Relaxed structures from a DFT study of the aqueous cleavage of the Ti-O bond of Ti(OH)3-OTi(OH)3 (a cluster model of TiO2) by F⁻; 3 further explicit waters

They can include metastable forms and fragments. Learned potentials proposed many of the starting structures.

The reactants' complex (1 F, 12 H, 10 O and 2 Ti atoms, charge -1, singlet), relaxed in B3LYP-D4 in a continuum of water:
25
pbc="F F F"
O 0.114 -1.717 -1.997
Ti 1.304 -1.679 -0.651
O 0.657 -2.557 0.814
O 2.888 -2.484 -1.125
O 1.55 0.063 -0.194
Ti 0.441 1.467 0.202
O -1.254 0.789 0.137
O 0.631 2.767 -1.05
O 0.784 2.115 1.862
F -1.794 -0.055 -2.214
O -1.314 -1.123 2.076
O 0.293 0.286 3.819
O -0.663 2.025 -3.317
H -0.663 -1.08 -2.12
H -0.097 -2.156 1.314
H 3.186 -2.577 -2.044
H -1.552 0.45 -0.768
H 0.219 2.579 -1.94
H 0.643 1.515 2.644
H -2.196 -1.463 2.286
H -1.436 -0.443 1.364
H -0.348 -0.258 3.3
H -0.215 0.627 4.57
H -0.075 1.704 -4.017
H -1.104 1.208 -2.95

The products' complex (1 F, 12 H, 10 O and 2 Ti atoms, charge -1, singlet), relaxed in B3LYP-D4 in a continuum of water:
25
pbc="F F F"
O -1.517 0.291 -1.803
Ti -0.041 1.506 -1.733
O -0.143 2.475 -0.117
O -0.088 2.529 -3.044
O 1.575 0.516 -1.738
Ti -0.57 -2.388 0.972
O -1.047 -0.934 1.923
O 1.217 -2.568 1.116
O -1.007 -2.102 -0.75
F -1.397 -3.887 1.595
O 2.623 -0.364 0.543
O -3.104 0.462 0.52
O 0.698 1.036 2.026
H -2.084 0.26 -2.589
H -0.189 3.441 -0.081
H 1.482 0.593 1.634
H -0.401 -0.161 2.021
H -2.619 0.469 -0.333
H 2.208 0.601 -2.467
H 2.306 -0.037 -0.347
H 3.59 -0.315 0.529
H -2.491 -0.025 1.108
H -1.213 -1.218 -1.173
H 0.382 1.632 1.3
H 1.829 -1.813 0.886

An intermediate (1 F, 12 H, 10 O and 2 Ti atoms, charge -1, singlet), relaxed in B3LYP-D4 in a continuum of water:
25
pbc="F F F"
O 0.048 -2.459 3.012
Ti -0.056 -1.822 1.258
O -1.842 -1.92 0.647
O 0.939 -2.729 0.244
O 0.459 -0.006 1.238
Ti 1.343 1.258 0.361
O 0.282 0.711 -1.476
O 2.815 0.681 -0.586
O 0.372 2.864 0.139
F 2.346 1.951 1.756
O 1.737 -1.52 -2.002
O -2.208 2.46 0.993
O -2.298 0.374 -0.837
H 0.626 -3.199 3.253
H -2.107 -2.619 0.03
H -2.385 1.109 -0.187
H 0.638 -0.135 -1.838
H -2.731 3.249 0.789
H -2.207 -0.44 -0.285
H -0.694 0.574 -1.306
H 1.798 -2.124 -2.756
H -1.282 2.688 0.73
H 0.231 3.199 -0.761
H 1.462 -2.068 -1.214
H 2.714 -0.076 -1.2

An intermediate (1 F, 12 H, 10 O and 2 Ti atoms, charge -1, singlet), relaxed in B3LYP-D4 in a continuum of water:
25
pbc="F F F"
O -0.165 -1.79 -2.645
Ti -0.346 -0.192 -1.684
O -2.148 0.169 -1.293
O 0.353 1.12 -2.454
O 0.539 -0.518 -0.003
Ti 0.695 -2.234 1.191
O -0.794 -1.682 2.099
O 2.354 -1.539 1.709
O 0.48 -3.213 -0.349
F 0.944 -3.727 2.256
O 0.519 1.842 1.319
O 0.669 3.346 -0.927
O -2.053 0.674 1.481
H 0.387 -1.872 -3.438
H -2.589 0.948 -1.666
H -1.23 1.205 1.524
H -1.283 -0.847 1.88
H -0.109 3.91 -1.059
H 0.662 0.312 0.53
H 0.604 2.49 0.571
H 1.158 2.113 1.995
H 0.541 2.58 -1.546
H 0.288 -2.842 -1.241
H -2.179 0.519 0.517
H 2.703 -0.769 1.236
